Relaxed point defects in KNa3Al4Se6 (C2/m)

Each is one defect in a periodic cell, named by the atoms that it adds and removes. Nearby atoms may have rearranged, and its site needn't be the most stable one. Unless it was free, the lattice is the bulk crystal's, which may come from another functional.

K in place of one Se atom (Al16K5Na12Se23, charge +2, atomic moments summing to 0.3 μB), relaxed in r2SCAN+rVV10:
56
Lattice="5.7443 -5.9565 -8.4493 5.7443 5.9565 -8.4493 8.0192 -5.9565 8.4568" pbc="T T T"
Na 10.281 -1.935 -12.689
Se 7.964 2.003 -10.779
Se 11.444 -3.858 -10.745
Se 7.978 -2.236 -10.741
Se 11.521 -0.053 -10.681
Al 9.244 -4.034 -9.703
Al 16.057 -3.91 -9.736
Al 12.691 -2.01 -9.726
K 9.079 -0.095 -8.386
K 12.721 -5.779 -8.183
Al 9.203 -4.048 -7.153
Al 16.06 -3.971 -7.167
Al 12.762 -2.006 -7.17
Al 5.749 2.024 -7.165
Al 5.749 -2.01 -7.149
Se 17.061 -5.986 -6.241
Se 10.551 -2.223 -6.237
Se 10.185 -6.032 -6.122
Se 7.007 -3.807 -6.088
Se 6.936 3.861 -6.112
Se 13.924 -3.804 -6.034
Se 6.624 0.01 -6.024
Se 10.371 1.999 -6.019
Na 4.035 0.164 -4.722
Na 8.494 -1.751 -4.632
Na 4.549 -4.283 -4.314
Na 11.474 -7.88 -4.166
Na 14.945 -6.04 -4.215
Na 7.989 -5.928 -4.186
Na 11.536 -4.153 -4.233
Na 11.564 -0.064 -4.151
Na 8.024 1.986 -4.212
Na 14.881 -1.911 -4.089
K 6.19 -1.043 -2.826
Se 8.735 -3.62 -2.398
Se 12.545 -9.844 -2.266
Se 9.128 -8.004 -2.334
Se 12.779 -6.014 -2.271
Se 2.739 -0.202 -2.266
Se 9.27 0.06 -2.327
Se 12.444 -2.192 -2.24
Al 13.783 -8.001 -1.256
Al 13.756 -4.028 -1.266
Al 10.188 -1.961 -1.304
Al 6.73 -4.111 -1.121
Al 3.383 -2.263 -1.114
K 10.281 -5.885 -0.069
K 0.081 -0.015 -0.027
Al 10.192 -1.936 1.23
Al 6.826 -3.987 1.43
Al 3.444 -2.097 1.441
Se 11.489 -3.738 2.155
Se 7.948 -5.959 2.327
Se 11.582 -8.15 2.352
Se 8.037 -2.112 2.359
Na 9.097 -4.048 4.257

K in place of one Se atom (Al16K5Na12Se23, charge -2, atomic moments summing to 0.3 μB), loosely relaxed in r2SCAN+rVV10:
56
Lattice="5.7443 -5.9565 -8.4493 5.7443 5.9565 -8.4493 8.0192 -5.9565 8.4568" pbc="T T T"
Na 10.391 -1.925 -12.687
Se 11.387 -3.943 -10.756
Se 7.883 2.017 -10.762
Se 11.583 -0.134 -10.742
Se 8.011 -1.999 -10.63
Al 9.065 -4.072 -9.799
Al 12.646 -2.047 -9.767
Al 16.084 -3.86 -9.689
K 9.208 0.151 -8.402
K 5.743 5.895 -8.428
K 12.59 -5.914 -8.212
Al 9.209 -4.101 -7.244
Al 12.816 -2.028 -7.198
Al 5.751 1.999 -7.184
Al 16.059 -3.975 -7.131
Al 5.74 -1.987 -7.132
Se 10.56 -2.228 -6.36
Se 7.089 3.792 -6.29
Se 17.077 -5.979 -6.176
Se 10.135 -6.041 -6.098
Se 7.017 -3.795 -6.111
Se 13.901 -3.879 -6.045
Se 6.643 0.003 -6.017
Se 10.486 2.008 -5.907
Na 8.608 -1.82 -4.67
Na 4.021 0.054 -4.324
Na 8.079 2 -4.279
Na 11.483 -7.864 -4.185
Na 7.956 -5.937 -4.209
Na 11.394 -4.134 -4.208
Na 14.946 -5.983 -4.126
Na 4.505 -4.1 -4.073
Na 11.686 -0.009 -4.093
Na 14.936 -1.932 -4.035
K 6.593 -1.06 -2.917
Se 8.714 -3.6 -2.363
Se 2.07 0.181 -2.35
Se 9.118 -8.036 -2.338
Se 12.655 -6.013 -2.251
Se 9.398 0.095 -2.29
Se 12.557 -9.778 -2.19
Se 12.401 -2.213 -2.235
Al 4.143 -2.291 -1.486
Al 13.764 -4.052 -1.287
Al 10.165 -2.011 -1.271
Al 13.793 -7.921 -1.23
Al 6.32 -3.845 -1.1
K 10.113 -5.752 -0.106
Al 3.695 -2.194 1.058
Al 6.886 -4.121 1.344
Al 10.228 -1.977 1.296
Se 11.552 -8.106 2.321
Se 11.531 -3.796 2.263
Se 8.023 -6.073 2.423
Se 8.077 -2.15 2.387
Na 9.126 -3.919 4.308

Na in place of one Se atom (Al16K4Na13Se23, charge +1), relaxed in r2SCAN+rVV10:
56
Lattice="5.7443 -5.9565 -8.4493 5.7443 5.9565 -8.4493 8.0192 -5.9565 8.4568" pbc="T T T"
Na 10.318 -1.886 -12.682
Se 11.469 -3.856 -10.757
Se 7.971 -2.272 -10.744
Se 11.495 -0.015 -10.667
Se 8.011 2.014 -10.744
Al 9.261 -4.07 -9.725
Al 16.005 -3.936 -9.734
Al 12.672 -1.963 -9.721
K 9.061 -0.092 -8.365
K 12.694 -5.821 -8.139
Al 9.216 -4.057 -7.173
Al 16.028 -3.979 -7.164
Al 12.729 -2.001 -7.163
Al 5.738 -2.025 -7.144
Al 5.762 1.98 -7.142
Se 17.07 -5.965 -6.221
Se 6.986 -3.868 -6.159
Se 10.505 -2.203 -6.218
Se 6.977 3.837 -6.186
Se 10.155 -6.035 -6.105
Se 13.898 -3.796 -6.014
Se 10.384 2.017 -6.012
Se 6.611 -0.047 -5.937
Na 4.053 0.134 -4.68
Na 8.402 -1.934 -4.55
Na 11.483 -7.884 -4.18
Na 14.977 -6.024 -4.184
Na 7.953 -5.935 -4.181
Na 4.557 -4.161 -4.247
Na 11.457 -4.154 -4.192
Na 11.515 -0.066 -4.194
Na 8.06 1.991 -4.247
Na 14.894 -1.916 -4.074
Na 6.289 -0.738 -2.761
Se 9.118 -8.006 -2.324
Se 12.802 -6.016 -2.281
Se 8.745 -3.672 -2.317
Se 9.21 0.026 -2.327
Se 12.513 -9.856 -2.241
Se 12.443 -2.218 -2.231
Se 2.775 -0.231 -2.245
Al 13.781 -8.006 -1.256
Al 13.809 -4.041 -1.253
Al 6.457 -3.785 -1.259
Al 3.819 -2.326 -1.254
Al 10.175 -1.988 -1.294
K 10.269 -5.852 -0.086
K 0.093 -0.068 -0.065
Al 10.213 -1.933 1.249
Al 6.798 -3.957 1.306
Al 3.489 -2.115 1.307
Se 11.512 -3.742 2.187
Se 11.544 -8.131 2.299
Se 7.916 -5.936 2.269
Se 8.062 -2.134 2.372
Na 9.089 -4.101 4.258

Na in place of one Se atom (Al16K4Na13Se23, charge +3), relaxed in r2SCAN+rVV10:
56
Lattice="5.7443 -5.9565 -8.4493 5.7443 5.9565 -8.4493 8.0192 -5.9565 8.4568" pbc="T T T"
Na 10.278 -1.969 -12.714
Se 11.417 -3.96 -10.785
Se 7.985 -2.178 -10.74
Se 11.559 -0.099 -10.677
Se 7.963 2.083 -10.747
Al 9.208 -3.997 -9.707
Al 16.08 -3.897 -9.726
Al 12.708 -2.118 -9.748
K 9.059 -0.066 -8.399
K 12.753 -5.738 -8.146
Al 9.22 -4.032 -7.166
Al 12.769 -2.045 -7.191
Al 16.078 -3.965 -7.132
Al 5.755 -2.011 -7.125
Al 5.732 1.991 -7.146
Se 10.558 -2.192 -6.275
Se 17.022 -6.01 -6.197
Se 6.94 3.883 -6.196
Se 10.217 -5.997 -6.106
Se 7.029 -3.821 -6.116
Se 10.373 2.014 -6.119
Se 13.94 -3.795 -6.008
Se 6.616 -0.001 -5.952
Na 8.483 -1.731 -4.727
Na 4.11 0.159 -4.596
Na 4.611 -4.326 -4.329
Na 8.066 2.009 -4.273
Na 11.481 -7.877 -4.179
Na 8 -5.951 -4.225
Na 14.917 -6.014 -4.204
Na 11.522 -4.101 -4.217
Na 11.589 -0.053 -4.187
Na 14.865 -1.883 -4.146
Na 6.547 -0.77 -2.787
Se 8.713 -3.524 -2.496
Se 9.132 -8.015 -2.355
Se 12.551 -9.814 -2.281
Se 12.769 -6.005 -2.295
Se 2.512 -0.077 -2.302
Se 9.29 0.075 -2.333
Se 12.455 -2.179 -2.221
Al 13.785 -7.974 -1.253
Al 13.717 -4.047 -1.25
Al 10.212 -1.938 -1.287
Al 7.05 -4.39 -1.08
Al 2.993 -2.031 -1.067
K 13.691 -11.836 0.029
K 10.454 -6.088 0.034
Al 10.202 -1.977 1.25
Al 6.854 -3.97 1.425
Al 3.484 -2.027 1.439
Se 7.962 -5.964 2.245
Se 11.479 -3.794 2.181
Se 11.62 -8.183 2.434
Se 8.032 -2.106 2.351
Na 9.099 -4.034 4.249

Na in place of one Se atom (Al16K4Na13Se23, charge -1), relaxed in r2SCAN+rVV10:
56
Lattice="5.7443 -5.9565 -8.4493 5.7443 5.9565 -8.4493 8.0192 -5.9565 8.4568" pbc="T T T"
Na 10.349 -1.864 -12.638
Se 11.351 -3.96 -10.794
Se 14.817 -2.216 -10.754
Se 7.969 -2.064 -10.694
Se 11.639 -0.035 -10.675
Se 8.006 2.174 -10.741
Al 9.108 -4.016 -9.767
Al 12.591 -2.068 -9.759
Al 16.017 -4.038 -9.705
K 9.142 0.075 -8.433
K 5.737 5.857 -8.361
K 12.574 -5.938 -8.232
Al 9.183 -4.025 -7.197
Al 12.637 -2.015 -7.201
Al 16.042 -4.033 -7.125
Al 5.736 -2.042 -7.105
Al 5.757 1.956 -7.094
Se 10.417 -2.14 -6.209
Se 10.126 -5.967 -6.093
Se 17.069 -5.979 -6.118
Se 6.971 -3.903 -6.15
Se 13.85 -3.83 -6.086
Se 6.952 3.779 -6.039
Se 6.608 -0.082 -5.924
Na 4.029 0.098 -4.387
Na 11.475 0.038 -4.275
Na 8.168 1.844 -4.319
Na 11.454 -7.853 -4.22
Na 8.002 -6.007 -4.159
Na 11.564 -4.104 -4.215
Na 8.415 -2.307 -4.245
Na 14.861 -1.873 -4.172
Na 14.989 -5.912 -4.124
Na 4.702 -3.93 -3.96
Na 6.289 -0.892 -2.742
Se 9.266 -0.112 -2.299
Se 2.089 0.156 -2.302
Se 12.493 -9.815 -2.244
Se 12.807 -5.98 -2.235
Se 9.431 -4.101 -2.228
Se 12.604 -2.114 -2.231
Al 6.971 -3.694 -1.621
Al 3.619 -1.748 -1.481
Al 10.371 -2.112 -1.276
Al 13.771 -7.968 -1.23
Al 13.863 -3.985 -1.234
K 10.361 -6.119 0.055
Al 6.89 -3.9 1.042
Al 3.358 -1.944 1.136
Al 10.271 -1.96 1.279
Se 7.843 -5.939 2.198
Se 4.687 -3.777 2.18
Se 11.502 -3.82 2.251
Se 8.088 -2.11 2.323
Se 11.545 -8.183 2.376
Na 9.058 -3.989 4.225

Na in place of one Se atom (Al16K4Na13Se23, charge -3), loosely relaxed in r2SCAN+rVV10:
56
Lattice="5.7443 -5.9565 -8.4493 5.7443 5.9565 -8.4493 8.0192 -5.9565 8.4568" pbc="T T T"
Na 10.351 -1.807 -12.631
Se 11.389 -3.922 -10.878
Se 8.02 -2.092 -10.678
Se 11.631 0.014 -10.655
Se 7.966 2.156 -10.7
Al 9.168 -4.101 -9.754
Al 16.004 -4.017 -9.755
Al 12.564 -2.032 -9.784
K 9.155 0.077 -8.431
K 5.734 5.867 -8.371
K 12.603 -5.956 -8.212
Al 9.181 -4.075 -7.215
Al 16.018 -4.052 -7.186
Al 12.647 -2.035 -7.217
Al 5.746 -2.053 -7.116
Al 5.7 1.953 -7.077
Se 17.025 -6.015 -6.197
Se 10.424 -2.176 -6.223
Se 10.433 2.15 -6.246
Se 10.101 -5.997 -6.054
Se 6.961 -3.903 -6.118
Se 13.856 -3.849 -6.072
Se 6.941 3.782 -6.073
Se 6.604 -0.077 -5.92
Na 4.03 -0.002 -4.383
Na 8.4 -2.285 -4.263
Na 11.505 0.023 -4.294
Na 8.174 1.909 -4.32
Na 11.429 -7.86 -4.197
Na 7.936 -6.001 -4.161
Na 11.568 -4.119 -4.228
Na 15.029 -5.922 -4.093
Na 14.841 -1.906 -4.119
Na 4.727 -3.832 -3.899
Na 6.391 -0.758 -2.75
Se 9.417 -4.176 -2.353
Se 9.312 -0.058 -2.408
Se 9.091 -8.101 -2.279
Se 2.093 0.122 -2.294
Se 12.513 -9.821 -2.235
Se 12.797 -6.012 -2.245
Se 12.511 -2.126 -2.184
Al 7.067 -3.422 -1.552
Al 3.766 -1.707 -1.515
Al 10.16 -2.17 -1.284
Al 13.819 -7.986 -1.226
Al 13.804 -3.995 -1.219
K 10.358 -6.021 0.049
Al 6.912 -3.913 1.045
Al 3.398 -1.964 1.084
Al 10.193 -2.032 1.267
Se 7.877 -5.984 2.236
Se 11.523 -8.201 2.301
Se 11.469 -3.838 2.347
Se 8.071 -2.144 2.434
Na 9.08 -4.019 4.273

Na in place of one Se atom (Al16K4Na13Se23, charge +2, atomic moments summing to 0.3 μB), relaxed in r2SCAN+rVV10:
56
Lattice="5.7443 -5.9565 -8.4493 5.7443 5.9565 -8.4493 8.0192 -5.9565 8.4568" pbc="T T T"
Na 10.286 -1.921 -12.694
Se 11.445 -3.844 -10.761
Se 7.988 2.042 -10.785
Se 7.972 -2.244 -10.746
Se 11.526 -0.019 -10.676
Al 9.251 -4.027 -9.705
Al 16.018 -3.948 -9.744
Al 12.684 -1.993 -9.716
K 9.043 -0.106 -8.375
K 12.718 -5.803 -8.171
Al 16.025 -3.994 -7.184
Al 5.744 -2.031 -7.151
Al 12.721 -2.007 -7.158
Al 9.213 -4.043 -7.149
Al 5.766 1.988 -7.146
Se 17.059 -5.983 -6.242
Se 10.517 -2.206 -6.186
Se 6.969 3.853 -6.156
Se 10.188 -6.028 -6.108
Se 6.991 -3.861 -6.138
Se 13.895 -3.808 -6.033
Se 10.384 2.003 -6.03
Se 6.599 -0.037 -5.945
Na 4.008 0.098 -4.754
Na 8.392 -1.86 -4.559
Na 4.568 -4.224 -4.322
Na 11.474 -7.877 -4.156
Na 7.983 -5.952 -4.199
Na 14.954 -6.021 -4.208
Na 11.529 -4.141 -4.203
Na 11.539 -0.081 -4.156
Na 8.045 1.993 -4.233
Na 14.866 -1.917 -4.109
Na 6.222 -0.675 -2.751
Se 8.832 -3.705 -2.391
Se 12.517 -9.848 -2.262
Se 9.122 -8.01 -2.319
Se 12.79 -6.013 -2.28
Se 2.743 -0.18 -2.296
Se 9.203 0.01 -2.338
Se 12.47 -2.188 -2.215
Al 13.779 -8.003 -1.26
Al 13.779 -4.044 -1.255
Al 10.197 -1.979 -1.301
Al 6.767 -4.037 -1.177
Al 3.467 -2.211 -1.162
K 10.296 -5.89 -0.073
K 0.084 -0.02 -0.048
Al 10.204 -1.945 1.235
Al 6.827 -3.952 1.409
Al 3.488 -2.091 1.413
Se 11.507 -3.746 2.165
Se 11.548 -8.16 2.284
Se 7.928 -5.942 2.291
Se 8.056 -2.117 2.385
Na 9.099 -4.064 4.251

Na in place of one Se atom (Al16K4Na13Se23, charge -2, atomic moments summing to 0.2 μB), relaxed in r2SCAN+rVV10:
56
Lattice="5.7443 -5.9565 -8.4493 5.7443 5.9565 -8.4493 8.0192 -5.9565 8.4568" pbc="T T T"
Na 10.352 -1.841 -12.632
Se 11.372 -3.948 -10.82
Se 14.822 -2.187 -10.749
Se 7.99 -2.07 -10.683
Se 11.637 -0.002 -10.677
Se 7.982 2.159 -10.724
Al 9.135 -4.04 -9.757
Al 12.576 -2.04 -9.77
Al 16.009 -4.031 -9.732
K 9.153 0.081 -8.432
K 5.733 5.867 -8.365
K 12.593 -5.965 -8.222
Al 9.188 -4.041 -7.204
Al 16.028 -4.043 -7.156
Al 12.647 -2.016 -7.204
Al 5.738 -2.044 -7.109
Al 5.73 1.956 -7.085
Se 17.048 -5.997 -6.157
Se 10.425 -2.15 -6.21
Se 10.114 -5.983 -6.084
Se 6.969 -3.901 -6.143
Se 13.85 -3.842 -6.084
Se 6.949 3.785 -6.064
Se 6.604 -0.076 -5.922
Na 4.025 0.047 -4.386
Na 8.406 -2.308 -4.254
Na 11.487 0.03 -4.276
Na 8.163 1.878 -4.323
Na 11.444 -7.858 -4.214
Na 7.975 -5.994 -4.165
Na 11.562 -4.109 -4.224
Na 15.004 -5.922 -4.111
Na 14.857 -1.889 -4.139
Na 4.71 -3.869 -3.928
Na 6.335 -0.837 -2.749
Se 9.285 -0.094 -2.353
Se 9.424 -4.126 -2.28
Se 2.099 0.148 -2.285
Se 12.501 -9.818 -2.242
Se 12.792 -5.995 -2.244
Se 12.571 -2.12 -2.208
Al 7.002 -3.563 -1.58
Al 3.693 -1.749 -1.521
Al 10.292 -2.135 -1.282
Al 13.786 -7.972 -1.229
Al 13.835 -3.998 -1.224
K 10.348 -6.08 0.054
Al 6.904 -3.922 1.048
Al 3.383 -1.96 1.096
Al 10.229 -1.992 1.276
Se 7.868 -5.965 2.243
Se 4.69 -3.792 2.192
Se 11.532 -8.194 2.337
Se 11.485 -3.826 2.293
Se 8.08 -2.133 2.383
Na 9.074 -4 4.257

Al in place of one K atom (Al17K3Na12Se24, charge +2), relaxed in r2SCAN+rVV10:
56
Lattice="5.7443 -5.9565 -8.4493 5.7443 5.9565 -8.4493 8.0192 -5.9565 8.4568" pbc="T T T"
Al 11.486 -0.005 -16.888
Na 10.363 -1.853 -12.766
Se 11.379 -3.856 -10.866
Se 7.957 -2.095 -10.801
Se 7.956 2.075 -10.819
Se 11.673 -0.006 -10.746
Al 12.633 -2.044 -9.758
Al 16.014 -3.968 -9.684
Al 9.213 -3.889 -9.741
K 9.212 -0.011 -8.441
Al 9.226 -3.969 -7.226
Al 16.034 -3.88 -7.173
Al 12.59 -2.043 -7.161
Al 5.683 -1.924 -7.199
Al 5.683 1.906 -7.205
Se 6.79 -4.124 -6.653
Se 6.784 4.107 -6.655
Se 17.354 -5.969 -6.62
Se 10.167 -5.964 -6.208
Se 13.857 -3.862 -6.076
Se 10.376 -2.155 -6.073
Se 6.776 -0.008 -6.097
Se 10.376 2.128 -6.087
Na 11.451 -7.805 -4.258
Na 8.008 -5.967 -4.307
Na 14.925 -5.969 -4.27
Na 4.622 -4.122 -4.302
Na 11.458 -4.13 -4.252
Na 14.858 -1.854 -4.153
Na 8.039 -1.832 -4.199
Na 4.573 -0.013 -4.201
Na 11.49 -0.008 -4.154
Na 8.045 1.827 -4.222
Se 9.116 -8.108 -2.382
Se 12.718 -5.971 -2.374
Se 9.116 -3.821 -2.391
Se 5.636 -2.116 -2.387
Se 9.331 -0.009 -2.252
Se 12.711 -10.082 -1.805
Se 12.702 -1.86 -1.807
Se 2.141 -0.007 -1.842
Al 13.808 -7.882 -1.258
Al 13.809 -4.056 -1.264
Al 6.902 -3.936 -1.302
Al 3.458 -2.092 -1.29
Al 10.269 -2.008 -1.238
K 10.283 -5.967 -0.026
K 6.878 -0.012 -0.006
Al 3.485 -2.005 1.221
Al 6.86 -3.935 1.293
Al 10.285 -2.092 1.277
Se 7.821 -5.972 2.28
Se 11.535 -3.888 2.34
Se 11.538 -8.049 2.356
Se 8.12 -2.126 2.399
Na 9.123 -4.127 4.305

Al in place of one K atom (Al17K3Na12Se24, charge -2), loosely relaxed in r2SCAN+rVV10:
56
Lattice="5.7443 -5.9565 -8.4493 5.7443 5.9565 -8.4493 8.0192 -5.9565 8.4568" pbc="T T T"
Na 10.325 -1.86 -12.613
Se 7.98 2.191 -10.803
Se 11.403 -3.838 -10.735
Se 7.98 -2.026 -10.709
Se 11.684 0.002 -10.734
Al 9.145 -3.972 -9.774
Al 16.142 -3.996 -9.71
Al 12.65 -2 -9.743
K 9.266 0.139 -8.503
Al 9.123 -3.977 -7.207
Al 5.737 -2.036 -7.189
Al 12.598 -1.976 -7.189
Al 16.111 -3.988 -7.135
Al 5.634 2.111 -7.091
Se 6.754 0.023 -6.31
Se 10.174 -5.936 -6.165
Se 6.938 -3.881 -6.173
Se 13.843 -3.82 -6.188
Se 10.367 -2.108 -6.202
Se 17.037 -5.868 -5.949
Se 6.976 3.75 -5.861
Na 11.59 -7.84 -4.311
Na 11.441 -4.127 -4.306
Na 14.955 -1.823 -4.314
Na 11.44 0.065 -4.296
Na 8.04 -5.952 -4.225
Na 14.819 -5.96 -4.218
Na 4.641 -3.988 -4.151
Na 7.975 -1.957 -4.19
Na 4.744 -0.116 -4.151
Na 8.086 1.782 -4.184
Se 12.508 -2.161 -2.529
Se 2.439 0.126 -2.522
Se 12.566 -9.806 -2.343
Se 9.141 -8.106 -2.267
Se 9.183 -3.908 -2.348
Se 5.764 -2.105 -2.324
Se 9.359 -0.01 -2.293
Se 12.744 -5.939 -2.185
Al 13.835 -3.893 -1.352
Al 13.769 -7.989 -1.271
Al 6.931 -3.876 -1.341
Al 10.359 -2.037 -1.335
Al 2.202 -1.716 -0.947
K 10.273 -5.915 0.04
Al 13.492 -1.527 -0.018
K 6.868 -0.075 -0.029
Al 10.941 -1.91 1.133
Al 6.967 -3.859 1.235
Al 3.348 -1.95 1.305
Se 4.701 -3.766 2.232
Se 8.227 -2.086 2.236
Se 11.544 -8.04 2.294
Se 7.843 -5.939 2.268
Se 11.507 -3.91 2.427
Na 9.117 -3.975 4.205

Al in place of one K atom (Al17K3Na12Se24, charge -4), relaxed in r2SCAN+rVV10:
56
Lattice="5.7443 -5.9565 -8.4493 5.7443 5.9565 -8.4493 8.0192 -5.9565 8.4568" pbc="T T T"
Na 10.335 -1.89 -12.572
Se 11.402 -3.813 -10.693
Se 7.994 -1.995 -10.693
Se 11.558 0.073 -10.678
Se 7.89 2.311 -10.745
Al 9.14 -3.953 -9.787
Al 12.705 -1.918 -9.811
Al 17.159 -5.006 -9.327
K 9.119 0.147 -8.477
Al 12.615 -1.962 -7.263
Al 5.471 2.768 -7.349
Al 9.091 -4.018 -7.222
Al 16.26 -4.042 -7.126
Al 5.814 -2.053 -7.13
Se 13.921 -3.792 -6.281
Se 10.342 2.174 -6.293
Se 10.186 -5.954 -6.221
Se 6.911 -4.031 -6.195
Se 10.391 -2.163 -6.227
Se 6.863 -0.147 -6.192
Se 16.997 -5.943 -5.761
Se 6.999 3.707 -5.736
Na 11.437 -4.199 -4.353
Na 11.402 0.045 -4.358
Na 11.347 -7.852 -4.28
Na 14.944 -1.803 -4.344
Na 14.712 -5.999 -4.224
Na 7.991 -1.998 -4.223
Na 4.828 -0.047 -4.219
Na 8.028 -6.001 -4.136
Na 4.609 -3.952 -4.08
Na 8.128 1.768 -4.068
Se 12.622 -9.715 -2.575
Se 12.46 -2.283 -2.554
Se 2.502 0.153 -2.595
Se 9.093 -8.012 -2.298
Se 9.163 -3.947 -2.295
Se 5.799 -2.046 -2.314
Se 12.723 -6.019 -2.214
Se 9.502 0.003 -2.228
Al 13.767 -8.049 -1.265
Al 13.759 -4.002 -1.293
Al 6.896 -3.855 -1.316
Al 10.317 -2.054 -1.305
Al 1.977 -1.547 -0.902
Al 13.165 -1.013 -0.383
K 10.306 -6.007 0.035
K 6.959 -0.024 -0.049
Al 11.09 -1.854 1.124
Al 6.894 -3.817 1.255
Al 3.226 -1.92 1.307
Se 11.582 -8.061 2.332
Se 7.813 -5.918 2.253
Se 8.043 -2.047 2.311
Se 11.544 -3.908 2.388
Na 9.178 -3.922 4.135

Al in place of one K atom (Al17K3Na12Se24, charge -3, atomic moments summing to 0.3 μB), relaxed in r2SCAN+rVV10:
56
Lattice="5.7443 -5.9565 -8.4493 5.7443 5.9565 -8.4493 8.0192 -5.9565 8.4568" pbc="T T T"
Na 10.336 -1.883 -12.595
Se 11.39 -3.803 -10.717
Se 8.003 -1.976 -10.697
Se 11.573 0.087 -10.718
Se 7.882 2.303 -10.708
Al 9.14 -3.937 -9.781
Al 12.684 -1.909 -9.817
Al 17.198 -5.026 -9.33
K 9.192 0.164 -8.484
Al 12.622 -1.948 -7.267
Al 9.101 -3.97 -7.217
Al 16.267 -4.047 -7.154
Al 5.761 -2.016 -7.191
Al 5.634 2.226 -7.202
Se 13.933 -3.798 -6.306
Se 6.753 0.023 -6.281
Se 10.162 -5.934 -6.212
Se 10.401 -2.122 -6.221
Se 6.944 -3.867 -6.147
Se 17.027 -5.99 -5.834
Se 6.965 3.694 -5.787
Na 11.426 -4.185 -4.375
Na 11.415 0.07 -4.362
Na 14.962 -1.816 -4.34
Na 11.271 -7.817 -4.183
Na 14.797 -5.899 -4.183
Na 8.047 -1.938 -4.173
Na 4.791 -0.07 -4.169
Na 8.033 -6.011 -4.135
Na 4.608 -3.949 -4.087
Na 8.132 1.821 -4.025
Se 12.639 -9.723 -2.588
Se 12.472 -2.284 -2.6
Se 2.485 0.147 -2.549
Se 9.081 -8.021 -2.278
Se 12.72 -5.997 -2.26
Se 9.205 -3.944 -2.303
Se 5.822 -2.041 -2.33
Se 9.522 -0.006 -2.205
Al 6.935 -3.855 -1.364
Al 13.765 -8.019 -1.315
Al 13.722 -3.962 -1.305
Al 10.384 -2.054 -1.303
Al 1.961 -1.557 -0.883
Al 13.137 -1.099 -0.342
K 6.924 0.003 -0.077
K 10.308 -6.054 0.003
Al 6.931 -3.857 1.203
Al 10.555 -1.964 1.277
Al 3.233 -1.907 1.304
Se 7.842 -5.909 2.249
Se 4.669 -3.723 2.17
Se 8.183 -2.059 2.248
Se 11.581 -8.067 2.334
Se 11.512 -3.92 2.366
Na 9.187 -3.965 4.189

Al in place of one K atom (Al17K3Na12Se24, charge -5, atomic moments summing to 0.2 μB), relaxed in r2SCAN+rVV10:
56
Lattice="5.7443 -5.9565 -8.4493 5.7443 5.9565 -8.4493 8.0192 -5.9565 8.4568" pbc="T T T"
Na 10.334 -1.868 -12.539
Se 7.865 2.237 -10.803
Se 11.393 -3.823 -10.665
Se 7.974 -2.042 -10.67
Se 11.55 0.071 -10.664
Al 9.112 -4.009 -9.781
Al 12.702 -1.919 -9.798
Al 17.09 -5.098 -9.297
K 9.08 0.174 -8.497
Al 5.449 2.828 -7.388
Al 12.618 -1.972 -7.262
Al 9.08 -4.037 -7.214
Al 16.262 -4.058 -7.123
Al 5.803 -2.055 -7.138
Se 13.914 -3.8 -6.272
Se 10.388 -2.161 -6.251
Se 10.358 2.165 -6.297
Se 10.201 -5.965 -6.226
Se 6.855 -0.147 -6.207
Se 6.925 -3.988 -6.139
Se 17.021 -5.918 -5.729
Se 7.001 3.722 -5.723
Na 11.442 -4.181 -4.352
Na 14.954 -1.821 -4.354
Na 11.41 0.042 -4.375
Na 11.355 -7.853 -4.275
Na 14.743 -5.994 -4.205
Na 7.993 -1.96 -4.212
Na 4.82 -0.026 -4.242
Na 8.033 -6.015 -4.131
Na 4.587 -3.927 -4.069
Na 8.119 1.773 -4.059
Se 12.559 -9.75 -2.564
Se 12.497 -2.226 -2.582
Se 2.514 0.082 -2.59
Se 9.152 -3.959 -2.372
Se 9.095 -8.008 -2.263
Se 12.723 -6.041 -2.253
Se 5.791 -2.046 -2.298
Se 9.47 -0.064 -2.305
Al 13.724 -8.083 -1.276
Al 13.71 -3.969 -1.288
Al 6.921 -3.856 -1.336
Al 10.373 -2.097 -1.309
Al 1.942 -1.647 -0.887
Al 13.227 -0.911 -0.366
K 7.021 -0.032 -0.055
K 10.386 -5.847 0.049
Al 11.127 -1.802 1.076
Al 6.911 -3.812 1.242
Al 3.217 -1.934 1.308
Se 7.828 -5.919 2.232
Se 11.567 -8.038 2.31
Se 8.049 -2.051 2.318
Se 11.572 -3.816 2.488
Na 9.16 -3.949 4.166

Al in place of one Na atom (Al17K4Na11Se24, charge +2), relaxed in r2SCAN+rVV10:
56
Lattice="5.7443 -5.9565 -8.4493 5.7443 5.9565 -8.4493 8.0192 -5.9565 8.4568" pbc="T T T"
Na 10.374 -1.835 -12.655
Se 11.486 -3.803 -10.823
Se 7.983 -2.125 -10.78
Se 7.986 2.103 -10.816
Se 11.672 -0.005 -10.742
Al 9.302 -3.932 -9.839
Al 16.104 -3.928 -9.693
Al 12.677 -1.988 -9.743
K 9.205 -0.008 -8.506
Al 9.188 -4.016 -7.237
Al 12.591 -1.988 -7.181
Al 15.93 -4.013 -7.136
Al 5.79 -2.022 -7.14
Al 5.814 2.014 -7.137
Se 10.186 -5.969 -6.198
Se 17.042 -5.966 -6.158
Se 6.988 -3.857 -6.165
Se 10.353 -2.13 -6.207
Se 10.351 2.113 -6.225
Se 13.774 -3.863 -6.119
Se 6.985 3.846 -6.127
Se 6.404 -0.006 -5.736
Al 4.117 -0.002 -4.863
Na 11.446 -7.86 -4.209
Na 8.087 -5.959 -4.203
Na 14.889 -5.968 -4.208
Na 4.653 -4.135 -4.201
Na 11.455 -4.065 -4.21
Na 8.101 -1.927 -4.172
Na 14.74 -1.94 -4.174
Na 11.45 -0.009 -4.207
Na 8.117 1.914 -4.17
Se 2.836 -0.008 -2.785
Se 9.162 -8.061 -2.289
Se 9.16 -3.86 -2.308
Se 5.743 -2.161 -2.334
Se 12.587 -9.793 -2.201
Se 12.765 -5.959 -2.241
Se 12.59 -2.135 -2.181
Se 9.38 -0.005 -2.187
Al 3.538 -2.049 -1.392
Al 13.813 -7.909 -1.26
Al 6.944 -3.988 -1.285
Al 13.835 -4.019 -1.261
Al 10.351 -2.044 -1.247
K 10.253 -5.965 -0.025
K 0.059 -0.009 0.015
K 6.833 0 -0.048
Al 3.421 -1.956 1.215
Al 6.858 -3.981 1.275
Al 10.172 -1.951 1.309
Se 7.857 -5.967 2.322
Se 11.566 -3.916 2.336
Se 11.57 -8.024 2.385
Se 8.029 -2.109 2.352
Na 9.009 -4.036 4.274
